Relaxed surfaces of NbIrNi4CuTe2 (C2/m)

Miller indices refer to the conventional cell with roughly a = 20.1 Å, b = 3.8 Å, c = 7.6 Å, beta = 101.7°. A slab's termination, or an adsorbate's site, needn't be the most stable one. Unless it was free, the lattice is the bulk crystal's, which may come from another functional.

A (100) slab (4 Cu, 4 Ir, 4 Nb, 16 Ni and 8 Te atoms), relaxed in r2SCAN:
36
Lattice="3.7428 0 0 0 7.4692 0 0 0 32.2437" pbc="T T F"
Te 1.871 1.394 7.401
Te 1.871 5.115 7.389
Ni 0 3.254 7.585
Ni 1.871 6.988 9.239
Ni 0 1.344 9.266
Cu 1.871 3.256 9.263
Ni 0 5.17 9.256
Ir 1.871 1.381 11.133
Nb 0 3.253 11.125
Ir 1.871 5.129 11.116
Nb 0 6.99 11.124
Ni 0 1.377 13.012
Cu 1.871 3.25 13.017
Ni 0 5.108 12.98
Ni 1.871 6.978 12.986
Te 1.871 1.329 14.82
Te 1.871 5.153 14.785
Ni 0 3.265 14.858
Ni 1.871 1.134 17.386
Te 0 3.07 17.423
Te 0 6.715 17.459
Cu 0 1.149 19.227
Ni 1.871 3.022 19.232
Ni 0 4.89 19.258
Ni 1.871 6.76 19.264
Nb 1.871 1.146 21.118
Ir 0 3.018 21.11
Nb 1.871 4.879 21.12
Ir 0 6.74 21.128
Cu 0 1.143 22.981
Ni 1.871 3.055 22.978
Ni 0 4.88 23.005
Ni 1.871 6.699 22.988
Ni 1.871 1.145 24.659
Te 0 3.005 24.843
Te 0 6.754 24.855
